Relaxed structures: amorphous SiO2/HfO2 with an oxide layer of 50% Al and 50% Ce

Each slab has the added oxide between SiO2 below and HfO2 above. Learned potentials melted, quenched and relaxed it. DFT then relaxed only its middle, for up to 12 steps.

A slab (Al4Ce4Hf24O110Si24), relaxed in r2SCAN:
166
Lattice="10.5 0 0 0 10.5 0 0 0 29" pbc="T T F"
O 3.696 0.195 5.209
O 1.957 2.213 5.247
O 0.95 10.071 5.296
O 6.264 9.827 5.41
O 7.103 7.134 5.583
O 8.821 9.131 5.592
Si 2.177 0.62 5.669
O 6.562 4.452 5.677
O 9.173 5.46 5.673
O 1.336 4.87 5.763
O 0.394 7.495 5.924
O 3.919 3.954 6.022
Si 7.304 8.705 6.037
Si 5.102 0.3 6.066
Si 2.313 3.588 6.113
Si 7.601 5.665 6.12
Si 10.387 9.056 6.08
O 5.554 1.892 6.186
Si 0.138 5.901 6.274
Si 5.445 3.518 6.48
O 2.238 0.575 7.278
O 4.855 10.169 7.55
O 10.259 9.547 7.623
O 2.057 3.175 7.661
O 7.612 5.646 7.742
O 6.982 8.707 7.651
O 0.058 5.784 7.888
O 5.776 3.847 8.07
Si 1.889 1.726 8.345
Si 5.565 8.991 8.416
O 4.657 7.613 8.455
O 0.335 1.472 8.742
Si 6.919 4.729 8.874
O 2.017 7.206 8.868
Si 10.296 10.442 8.951
Si 0.741 6.261 9.254
O 3.028 1.291 9.465
Si 3.404 7.697 9.525
O 8.844 0.179 9.605
O 7.819 3.64 9.725
O 5.506 9.885 9.798
O 0.615 9.569 10.036
O 1.218 4.99 10.111
O 6.1 5.566 10.068
O 10.148 7.141 10.1
O 3.22 9.191 10.142
Si 4.021 0.155 10.214
O 3.771 6.662 10.705
Si 10.42 8.459 10.989
Si 4.878 5.546 11.147
Si 8.922 0.285 11.238
Si 7.46 2.965 11.204
O 3.87 4.227 11.243
O 4.546 1.089 11.453
O 7.766 1.386 11.522
O 5.915 3.19 11.458
O 9.064 9.143 11.648
O 10.259 0.852 11.912
Hf 1.808 4.477 11.896
Si 4.392 2.663 11.998
O 1.048 8.029 12.126
O 2.589 2.577 12.159
O 8.301 3.88 12.266
O 2.361 10.332 12.304
O 10.43 5.674 12.525
O 5.132 5.981 12.727
O 0.34 3.299 12.801
Si 2.215 8.883 12.927
Si 9.614 4.345 13.022
Hf 1.255 1.344 13.073
O 2.51 5.672 13.329
O 3.522 8.018 13.375
O 4.645 2.825 13.594
Si 3.901 6.437 13.726
O 1.387 9.046 14.361
O 9.295 4.85 14.538
Ce 0.228 6.86 14.478
O 2.761 1.019 14.74
O 0.179 1.482 14.806
Al 4.118 2.166 15.058
O 4.11 6.058 15.305
O 1.724 3.674 15.416
O 8.813 7.255 15.683
Si 0.692 2.54 15.917
O 1.459 6.283 15.917
O 4.994 1.058 16.108
Al 2.928 4.837 16.098
O 4.844 8.958 16.094
Ce 2.42 9.947 16.14
O 7.792 10.4 16.057
O 7.264 3.202 16.296
O 3.973 3.308 16.462
Ce 8.245 5.01 16.463
Al 6.078 10.216 16.505
O 9.851 3.208 16.604
O 0.446 8.502 16.755
Hf 8.848 8.841 16.979
O 1.345 1.598 17.103
Ce 8.37 1.818 17.485
Hf 4.992 7.592 17.529
O 2.852 5.458 17.834
O 6.304 6.003 17.772
O 2.969 8.127 17.78
O 6.708 8.866 17.781
O 9.725 0.066 17.922
O 10.06 5.685 17.894
Hf 4.449 1.987 17.998
Hf 1.219 6.926 17.972
O 3.221 0.225 18.076
O 6.275 0.879 18.192
O 8.034 3.847 18.638
O 9.045 8.185 18.835
Al 1.264 1.802 18.85
O 2.748 2.691 19.113
O 5.118 3.487 19.118
O 10.37 2.743 19.262
O 4.854 8.46 19.433
Hf 6.471 4.934 19.505
Hf 3.167 4.568 19.62
Hf 9.829 4.598 19.582
O 1.222 8.372 19.559
Hf 3.027 9.436 19.607
Hf 6.35 9.93 19.629
Hf 10.023 9.629 19.702
O 1.271 0.432 20.011
O 1.27 5.5 19.986
O 8.21 0.2 20.137
O 4.667 0.437 20.167
O 8.216 5.749 20.218
O 4.686 5.793 20.164
O 2.969 4.485 21.771
O 6.471 4.484 21.767
O 9.966 4.484 21.77
O 2.962 9.734 21.77
O 6.466 9.735 21.771
O 9.965 9.734 21.772
O 2.97 1.762 21.971
O 6.472 1.763 21.968
O 9.97 1.762 21.969
O 2.969 7.013 21.965
O 6.468 7.012 21.962
O 9.969 7.012 21.965
Hf 8.219 5.9 22.25
Hf 8.219 0.65 22.257
Hf 1.218 0.65 22.256
Hf 4.722 0.652 22.255
Hf 1.219 5.901 22.252
Hf 4.718 5.901 22.25
Hf 2.97 3.236 23.357
Hf 6.472 3.24 23.355
Hf 9.969 3.236 23.357
Hf 2.968 8.488 23.355
Hf 6.467 8.485 23.354
Hf 9.967 8.487 23.355
O 1.22 4.531 23.725
O 4.722 4.533 23.724
O 8.219 4.535 23.728
O 1.216 9.782 23.729
O 4.716 9.783 23.727
O 8.217 9.783 23.732
O 1.219 2.09 23.785
O 4.723 2.092 23.782
O 8.22 2.093 23.782
O 1.218 7.341 23.777
O 4.719 7.341 23.778
O 8.216 7.342 23.774

A slab (Al4Ce4Hf24O110Si24), relaxed in r2SCAN:
166
Lattice="10.5 0 0 0 10.5 0 0 0 29" pbc="T T F"
O 8.274 3.358 5.149
O 6.327 1.685 5.23
O 5.627 4.313 5.465
O 10.084 5.055 5.558
O 4.597 10.316 5.59
O 1.891 0.118 5.689
Si 6.782 3.162 5.721
O 0.167 2.249 5.864
Si 9.652 3.538 6.005
O 1.067 7.062 6.011
O 9.02 7.674 6.031
O 9.786 10.264 5.99
O 7.184 9.766 6.093
Si 5.993 0.391 6.158
O 3.271 8.268 6.23
O 3.303 5.57 6.306
Si 3.222 9.884 6.311
Si 0.534 0.724 6.393
Si 10.114 6.482 6.369
Si 8.67 9.215 6.521
Si 4.653 4.762 6.73
Si 2.508 6.942 6.723
O 6.888 3.154 7.349
O 4.352 3.371 7.567
O 9.363 3.619 7.588
O 5.704 0.952 7.682
O 5.41 5.811 7.696
O 3.261 10.345 7.863
O 0.81 0.624 8.022
O 9.987 6.098 7.961
O 8.748 9.251 8.143
Si 5.638 2.513 8.155
O 2.224 7.022 8.315
Si 9.175 4.836 8.627
O 6.569 7.898 8.64
Si 2.168 0.381 8.912
O 7.698 5.417 8.891
Si 6.348 6.304 8.896
Si 7.811 8.727 9.337
O 2.814 1.756 9.457
O 5.407 2.356 9.759
O 10.004 4.385 9.925
Si 2.306 6.891 9.927
O 1.786 10.026 10.24
O 7.233 10 10.197
O 2.736 5.414 10.277
O 5.639 6.106 10.318
O 8.697 7.821 10.366
Si 4.046 1.786 10.524
O 0.837 7.309 10.564
O 3.358 8.026 10.571
O 4.184 0.183 11.04
Si 3.047 9.497 11.156
Si 9.921 7.335 11.334
O 9.391 0.353 11.52
Si 10.268 4.442 11.524
Si 7.788 0.153 11.553
O 3.625 2.762 11.693
O 6.742 4.265 11.742
Al 2.933 4.389 11.676
Si 5.711 5.545 11.829
O 7.192 1.645 12.018
O 9.611 5.877 11.973
O 9.264 3.282 12.089
O 1.225 4.183 12.093
Si 7.7 3.186 12.379
O 4.3 5.212 12.46
O 9.935 8.316 12.648
O 6.487 6.67 12.745
O 2.45 9.426 12.683
O 7.366 9.785 12.882
Ce 0.201 10.242 13.048
O 7.59 3.19 14.009
O 2.836 7.029 14.284
Ce 7.19 7.827 14.265
Al 2.542 8.732 14.349
Ce 7.216 0.953 14.51
O 9.409 0.485 14.727
O 1.039 9.532 14.964
O 3.793 4.599 15.277
Si 3.736 6.227 15.336
O 3.766 9.491 15.251
O 5.373 1.708 15.389
O 5.32 6.764 15.441
O 6.576 9.688 15.512
Al 8 3.624 15.668
O 9.626 4.211 15.806
O 7.835 6.852 15.962
O 6.501 4.349 16.217
O 7.953 1.999 16.439
Hf 4.574 3.267 16.469
Hf 4.877 10.4 16.478
Al 6.438 6.044 16.65
Ce 10.276 0.314 16.779
O 3.183 6.575 16.828
O 3.55 1.472 17.022
O 0.716 2.489 17.23
Si 10.31 3.845 17.205
O 9.549 8.964 17.926
O 6.137 0.583 18.049
O 2.976 3.873 18.003
O 0.498 5.142 17.98
O 4.87 8.979 17.994
O 8.979 3.587 18.207
O 5.589 3.13 18.286
O 5.657 5.985 18.269
O 1.327 0.297 18.484
Hf 3.959 7.259 18.458
O 9.143 0.897 18.578
Hf 2.56 1.968 18.605
Hf 7.424 2.081 18.581
Hf 10.447 7.243 18.632
O 1.949 7.917 18.615
O 8.693 6.395 18.998
O 3.604 0.547 19.691
Hf 5.249 4.468 19.706
Hf 1.946 4.777 19.75
Hf 5.518 10.071 19.732
Hf 2.103 9.531 19.813
Hf 8.751 9.828 19.773
Hf 9.238 4.739 19.855
O 3.671 5.853 19.924
O 7.129 8.722 20.138
O 7.226 0.806 20.21
O 0.445 3.393 20.202
O 7.266 3.691 20.166
O 0.104 8.786 20.242
O 3.59 3.268 20.28
O 0.426 6.071 20.259
O 3.881 8.565 20.274
O 1.989 4.557 21.901
O 5.49 4.562 21.902
O 8.981 4.562 21.903
O 1.988 9.806 21.896
O 5.489 9.81 21.898
O 8.98 9.811 21.897
O 1.992 2.031 22.092
O 5.493 2.033 22.097
O 8.991 2.035 22.095
O 1.991 7.28 22.094
O 5.491 7.283 22.098
O 8.99 7.283 22.095
Hf 0.242 3.146 22.383
Hf 3.742 3.147 22.383
Hf 7.241 3.151 22.386
Hf 0.242 8.395 22.379
Hf 3.743 8.396 22.38
Hf 7.241 8.4 22.383
Hf 1.992 0.559 23.479
Hf 5.492 0.56 23.483
Hf 8.99 0.561 23.482
Hf 1.991 5.81 23.484
Hf 5.492 5.811 23.487
Hf 8.99 5.812 23.486
O 0.239 9.765 23.849
O 0.243 1.706 23.908
O 3.741 1.706 23.909
O 7.242 1.708 23.91
O 0.24 4.516 23.854
O 3.741 4.515 23.857
O 7.239 4.518 23.865
O 0.242 6.958 23.909
O 3.741 6.958 23.911
O 7.242 6.959 23.912
O 3.74 9.765 23.852
O 7.239 9.767 23.859

A slab (Al4Ce4Hf24O110Si24), relaxed in r2SCAN:
166
Lattice="10.5 0 0 0 10.5 0 0 0 30" pbc="T T F"
O 10.432 10.447 5.484
O 2.629 0.649 5.585
O 0.204 5.222 5.582
O 7.85 9.579 5.607
O 2.8 4.302 5.701
O 0.784 2.546 5.762
O 5.471 4.987 5.813
O 8.093 5.905 5.773
O 9.876 7.841 5.935
O 6.049 7.687 5.966
O 5.212 10.276 5.981
Si 1.084 0.961 6.065
Si 1.238 4.073 6.163
Si 9.383 9.387 6.177
O 4.524 2.376 6.297
Si 6.55 6.152 6.28
Si 9.622 6.257 6.282
Si 4.257 4.004 6.397
Si 6.425 9.243 6.365
Si 4.026 0.804 6.453
O 1.032 0.646 7.653
O 1.184 4.244 7.775
O 9.28 9.691 7.782
O 6.723 6.075 7.874
O 9.85 6.064 7.901
O 3.598 0.367 7.986
O 4.113 4.438 7.954
O 6.734 9.429 7.967
Si 8.024 10.09 8.73
Si 2.177 0.593 8.775
O 7.815 1.216 8.821
Si 0.467 5.274 8.795
O 5.628 2.714 9.1
Si 4.848 4.092 9.35
Si 6.575 6.52 9.437
O 1.079 6.685 9.449
O 2.298 1.915 9.659
O 9.656 4.527 9.664
O 1.785 9.803 9.661
Si 6.574 1.617 9.824
O 5.809 7.92 9.826
O 5.692 5.287 10.005
O 5.691 0.272 10.063
O 1.468 4.422 10.207
O 7.97 6.475 10.251
O 8.049 9.599 10.286
Si 2.369 3.224 10.591
O 3.909 3.818 10.65
Si 5.407 9.29 10.643
O 10.176 8.509 10.847
Si 8.994 5.327 10.863
Si 0.615 7.182 10.895
O 3.861 9.275 10.985
Si 2.29 9.336 11.119
O 7.125 2.138 11.245
Si 8.9 9.103 11.568
O 10.189 6.112 11.686
O 1.888 7.85 11.665
O 8.19 4.438 11.936
O 2.417 2.645 12.13
O 6.037 9.211 12.143
O 1.717 10.484 12.125
Si 7.544 3.073 12.505
O 5.686 6.536 12.569
O 8.141 7.972 12.567
O 9.269 10.192 12.71
Si 2.255 1.253 12.949
Si 6.495 7.867 12.881
Ce 4.461 4.817 13.1
O 6.163 3.498 13.304
O 8.61 2.323 13.457
O 3.573 0.781 13.716
Al 9.749 1.06 13.73
O 2.688 5.661 13.836
O 0.959 1.747 13.895
O 6.51 8.12 14.497
O 10.275 7.291 14.904
Ce 8.787 8.657 14.903
Al 4.205 1.503 15.146
O 3.288 3.023 15.077
O 9.711 0.108 15.226
O 5.291 5.434 15.186
Al 1.542 2.974 15.255
O 5.968 1.645 15.435
Ce 1.734 6.673 15.396
O 3.641 7.742 15.612
O 0.731 4.455 15.818
O 1.469 9.422 15.904
Hf 5.628 7.202 16.119
O 0.604 2.021 16.422
Ce 6.198 3.895 16.448
Al 0.464 0.229 16.602
O 3.881 0.651 16.63
Si 6.969 1.095 16.611
O 8.136 2.224 16.642
O 8.174 4.807 16.552
O 7.47 10.073 16.562
O 7.803 7.61 16.726
Hf 9.746 3.514 17.057
Hf 3.091 9.284 17.075
O 4.971 8.416 17.543
O 6.023 5.759 17.697
O 4.443 3.468 17.847
O 1.888 0.442 18.009
O 6.157 1.258 18.026
O 2.064 7.754 17.95
O 9.907 10.336 18.078
Hf 8.067 6.147 18.273
Hf 8.171 9.215 18.33
O 9.764 4.958 18.494
Hf 3.742 1.474 18.617
O 9.508 7.702 18.703
O 10.005 2.506 18.916
O 7.049 3.725 19.081
O 6.943 7.795 19.145
O 4.146 10.08 19.27
Hf 0.66 0.897 19.534
Hf 5.178 4.484 19.52
Hf 0.867 7.676 19.494
Hf 5.026 8.134 19.567
O 4.396 6.31 19.732
O 2.211 2.154 19.908
Hf 6.672 1.647 19.966
O 7.478 10.179 20.013
O 4.83 2.504 20.14
Hf 9.216 3.918 20.234
O 1.568 6.047 20.193
O 1.402 9.525 20.186
O 8.173 5.785 20.34
O 8.255 2.216 20.904
O 0.407 4.067 21.55
O 5.804 8.101 21.503
O 5.842 4.681 21.609
O 0.624 0.913 21.705
O 0.647 7.802 21.788
O 3.18 7.89 21.798
O 3.197 0.772 21.943
O 5.992 0.925 21.855
O 3.257 4.429 21.857
Hf 2.357 2.636 22.085
O 8.452 4.129 22.147
Hf 2.15 6.091 22.104
Hf 7.184 9.585 22.091
Hf 2.068 9.587 22.168
Hf 7.393 5.955 22.274
O 8.428 7.981 22.318
O 8.503 0.497 22.743
Hf 7.304 2.434 23.233
Hf 4.667 7.863 23.212
Hf 10.031 4.315 23.331
Hf 4.786 4.564 23.366
Hf 10.089 7.656 23.369
Hf 4.719 0.677 23.465
Hf 10.264 0.977 23.464
O 3.943 2.641 23.535
O 1.027 2.64 23.61
O 6.015 6.393 23.648
O 0.837 6.067 23.673
O 3.523 6.181 23.702
O 5.962 9.4 23.661
O 8.897 6.007 23.792
O 3.412 9.524 23.774
O 0.435 9.552 23.817
O 9.114 2.587 24.173
O 6.475 3.92 24.152
O 6.245 1.367 24.473

A slab (Al4Ce4Hf24O110Si24), relaxed in r2SCAN:
166
Lattice="10.5 0 0 0 10.5 0 0 0 29" pbc="T T F"
O 8.019 7.15 5.322
O 6.321 9.27 5.427
O 5.318 6.712 5.573
O 4.869 4.063 5.714
O 8.17 0.663 5.777
O 5.598 1.404 5.949
Si 6.573 7.713 5.899
O 0.346 6.641 5.969
O 3.066 2.214 6.127
Si 6.651 0.181 6.214
O 2.818 5.676 6.22
Si 4.449 5.534 6.314
O 0.367 1.914 6.365
Si 4.62 2.615 6.447
Si 9.285 6.987 6.36
O 8.524 3.012 6.546
Si 9.27 1.555 6.642
O 1.88 10.378 6.692
Si 1.857 1.486 6.924
Si 1.638 6.504 6.971
O 9.398 8.479 7.012
O 8.886 5.684 7.242
O 2.342 7.92 7.29
O 6.735 7.722 7.519
Si 8.494 4.187 7.659
O 6.513 10.289 7.812
O 4.791 5.529 7.909
Si 1.972 9.331 7.925
O 9.37 0.597 7.965
O 4.869 2.918 8.048
Si 9.541 9.507 8.268
O 7.057 4.287 8.359
O 1.124 5.967 8.437
O 2.27 1.735 8.512
Si 6.81 8.898 8.629
O 9.59 3.572 8.687
Si 5.484 4.293 8.704
O 0.569 9.319 8.762
O 3.149 9.835 8.917
O 8.329 9.045 9.266
O 5.591 8.696 9.618
Si 2.666 0.666 9.755
Si 0.881 6.099 10.03
Si 9.571 3.801 10.324
O 5.398 4.691 10.261
O 9.879 5.448 10.357
O 1.123 7.626 10.474
O 3.763 1.377 10.694
O 1.627 10.441 10.829
O 8.296 2.972 10.942
O 1.916 5.175 10.915
O 6.284 1.27 11.249
Si 5.572 8.571 11.21
O 0.257 3.26 11.327
Si 1.202 8.971 11.428
O 4.848 7.143 11.517
Si 5.458 5.59 11.621
O 7.045 8.805 11.698
Si 4.812 0.888 11.84
O 4.648 9.725 11.937
Si 7.625 1.863 11.956
Si 1.151 4.383 12.125
O 10.229 9.036 12.087
O 6.981 5.841 12.158
Al 8.532 9.263 12.383
O 8.56 0.589 12.457
O 4.476 4.802 12.602
O 2.099 8.491 12.692
O 0.381 5.489 13.025
O 2.056 3.526 13.213
O 4.603 1.487 13.311
O 7.241 2.539 13.383
O 8.522 7.828 13.504
Si 7.369 6.616 13.595
Ce 0.419 7.396 14.018
O 5.928 7.164 14.111
Ce 3.988 8.156 14.113
Hf 3.639 4.497 14.309
O 2.887 6.312 14.403
Al 5.812 2.016 14.496
O 8.091 5.523 14.521
O 1.027 0.873 14.561
Al 1.375 2.57 14.601
O 6.915 0.518 14.928
Ce 8.779 1.466 14.904
O 5.388 3.769 14.908
O 10.292 3.23 14.951
O 1.7 8.837 15.357
O 2.737 2.926 15.634
O 4.802 9.256 15.578
O 9.823 9.889 15.661
Si 0.962 10.225 15.721
Hf 9.247 4.77 15.937
O 10.303 6.595 15.858
O 7.928 3.094 16.013
O 5.347 1.794 16.326
O 7.444 8.389 16.677
Hf 6.118 3.858 16.84
Hf 5.963 10.303 16.803
O 5.237 5.73 16.865
O 2.402 5.981 17.039
Al 8.827 9.351 17.058
O 1.376 0.402 17.151
O 7.758 5.43 17.339
O 8.014 0.426 17.436
Hf 3.268 1.95 17.414
O 10.434 4.631 17.619
O 4.119 0.127 17.736
Hf 6.3 7.135 17.893
O 4.374 3.555 17.966
Ce 0.774 6.872 18.027
O 10.075 8.794 18.143
Hf 3.693 5.464 18.363
O 5.93 9.084 18.491
O 1.9 2.728 18.592
O 7.017 3.162 18.551
O 4.372 7.298 18.728
O 2.104 8.511 18.952
Hf 7.903 1.464 19.239
Hf 0.898 10.141 19.163
Hf 8.095 4.748 19.279
Hf 4.052 9.324 19.301
Hf 0.627 3.918 19.41
O 9.329 3.099 19.629
O 2.123 5.576 19.594
O 6.499 6.003 19.594
O 9.691 0.549 19.729
O 9.754 5.842 19.72
O 2.654 0.418 19.758
O 6.185 0.813 19.779
O 0.863 4.55 21.38
O 4.358 4.551 21.383
O 7.868 4.554 21.382
O 0.858 9.801 21.375
O 4.368 9.802 21.376
O 7.863 9.803 21.375
O 0.867 1.829 21.563
O 4.361 1.83 21.568
O 7.864 1.829 21.568
O 0.864 7.075 21.573
O 4.363 7.077 21.57
O 7.861 7.078 21.571
Hf 2.613 0.712 21.854
Hf 6.113 0.712 21.856
Hf 9.615 0.71 21.855
Hf 2.613 5.958 21.865
Hf 6.112 5.962 21.862
Hf 9.612 5.959 21.865
Hf 0.866 3.294 22.961
Hf 4.362 3.294 22.963
Hf 7.866 3.294 22.961
Hf 0.863 8.545 22.959
Hf 4.364 8.546 22.959
Hf 7.863 8.549 22.96
O 2.609 4.585 23.339
O 6.113 4.588 23.333
O 9.617 4.587 23.339
O 2.611 9.835 23.322
O 6.115 9.841 23.331
O 9.612 9.839 23.33
O 2.613 2.142 23.388
O 6.113 2.148 23.384
O 9.617 2.145 23.382
O 2.615 7.395 23.391
O 6.111 7.398 23.388
O 9.611 7.397 23.388

A slab (Al4Ce4Hf24O110Si24), relaxed in r2SCAN:
166
Lattice="10.5 0 0 0 10.5 0 0 0 29" pbc="T T F"
O 5.676 0.878 5.261
O 5.989 3.707 5.393
O 4.788 8.552 5.477
O 7.83 5.786 5.668
O 5.156 6.067 6.023
Si 5.959 2.256 6.143
O -0.001 6.681 6.116
Si 5.198 10.013 6.08
Si 6.423 5.077 6.169
O 2.629 6.923 6.155
Si 4.192 7.309 6.383
O 2.158 2.069 6.537
O 1.403 4.589 6.532
Si 8.938 6.659 6.523
O 8.448 8.192 6.516
O 3.774 10.405 6.749
O 8.978 0.225 6.751
O 7.445 2.252 6.766
Si 1.363 6.176 6.856
O 10.113 2.678 7.059
O 6.44 9.789 7.101
O 4.737 2.256 7.243
Si 1.163 3.161 7.219
Si 3.377 1.341 7.333
Si 8.029 9.513 7.309
Si 8.837 1.728 7.364
O 6.666 4.734 7.763
O 8.926 6.031 8.034
O 4.245 7.67 7.98
O 1.363 6.406 8.483
O 6.693 7.176 8.604
Si 7.486 5.762 8.717
O 2.813 1.052 8.83
O 1.645 3.34 8.774
O 8.263 9.516 8.919
O 8.643 1.626 8.971
Si 5.213 7.354 9.221
Si 2.491 2.379 9.743
O 4.916 5.763 9.712
Si 8.313 0.339 9.935
O 3.82 3.266 9.983
Si 0.968 6.705 9.992
O 0.422 8.237 10.037
O 7.803 5.342 10.231
O 5.112 8.352 10.478
Si 4.713 4.425 10.59
O 10.387 5.692 10.661
O 7.048 0.975 10.781
O 2.317 6.474 10.855
O 9.343 10.225 11.043
O 1.728 2.073 11.094
O 6.061 3.612 11.092
Si 9.917 8.7 11.243
Si 8.905 5.976 11.263
O 8.713 7.599 11.278
Si 6.409 2.103 11.762
O 4.129 4.989 12.032
Si 5.266 8.113 12.109
Si 3.03 6.219 12.262
O 6.275 6.843 12.287
O 5.002 1.603 12.381
O 0.249 8.496 12.603
Si 1.583 1.913 12.707
O 8.671 5.232 12.688
O 3.819 7.569 12.677
O 1.604 0.351 13.013
O 7.34 2.595 13.009
O 5.739 9.341 12.975
O 0.311 2.821 13.166
Ce 6.426 5.061 13.299
O 2.861 2.602 13.46
O 2.119 5.769 13.506
Si 4.242 1.854 13.835
Hf 0.801 9.426 14.2
Ce 9.857 4.067 14.523
O 4.042 0.478 14.601
Al 5.434 9.923 14.598
O 5.202 2.843 14.732
Al 6.964 2.397 14.783
O 6.829 0.557 14.893
O 10.386 0.522 14.95
O 7.319 4.311 14.996
O 9.412 8.655 14.963
O 4.952 5.725 15.24
O 10.221 6.07 15.182
O 7.631 6.764 15.232
Ce 2.731 5.736 15.545
Si 9.133 7.189 15.607
O 1.584 8.227 15.638
O 8.44 2.399 15.771
O 1.337 3.961 15.836
O 5.114 8.745 15.829
Ce 8.718 0.101 15.954
Al 6.473 5.814 16.189
O 9.285 7.362 17.265
O 3.155 7.106 17.437
O 6.447 4.51 17.482
O 10.305 9.765 17.547
O 6.541 1.921 17.591
O 10.138 1.927 17.613
O 3.088 2.003 17.575
O 3.217 4.522 17.557
O 9.848 4.463 17.564
O 6.515 7.063 17.591
Hf 1.409 8.507 17.644
O 7.078 9.597 17.579
O 3.07 9.674 17.649
Hf 4.793 8.376 17.68
Hf 1.329 3.131 17.767
Hf 4.821 3.014 17.944
Hf 8.364 3 17.875
Al 8.009 8.183 18.311
O 1.122 6.835 18.86
Hf 6.639 0.405 19.109
Hf 3.078 0.52 19.133
Hf 9.906 5.725 19.087
Hf 3.006 5.787 19.108
Hf 10.199 0.45 19.16
Hf 6.452 5.696 19.205
O 8.375 1.508 19.294
O 1.377 1.616 19.361
O 4.845 1.576 19.376
O 4.747 6.81 19.368
O 4.973 9.548 19.439
O 1.309 4.342 19.468
O 8.211 6.804 19.467
O 4.84 4.239 19.572
O 8.226 4.244 19.556
O 8.401 9.442 19.611
O 1.365 9.544 19.586
O 3.08 0.154 21.23
O 6.58 0.158 21.231
O 10.073 0.159 21.232
O 3.082 5.404 21.23
O 6.579 5.407 21.229
O 10.073 5.408 21.23
O 3.085 2.878 21.422
O 6.585 2.881 21.427
O 10.085 2.882 21.427
O 3.086 8.129 21.423
O 6.586 8.131 21.428
O 10.084 8.133 21.427
Hf 1.335 3.995 21.714
Hf 4.835 3.996 21.714
Hf 8.334 3.998 21.717
Hf 1.335 9.245 21.715
Hf 4.836 9.245 21.715
Hf 8.334 9.248 21.719
Hf 3.085 1.409 22.814
Hf 6.585 1.41 22.817
Hf 10.084 1.412 22.816
Hf 3.085 6.658 22.812
Hf 6.585 6.658 22.816
Hf 10.084 6.661 22.815
O 1.332 0.116 23.184
O 4.835 0.115 23.187
O 8.33 0.119 23.191
O 1.337 2.557 23.24
O 4.833 2.557 23.241
O 8.336 2.56 23.242
O 1.332 5.366 23.182
O 4.835 5.365 23.186
O 8.33 5.368 23.189
O 1.337 7.806 23.24
O 4.834 7.807 23.241
O 8.336 7.81 23.243
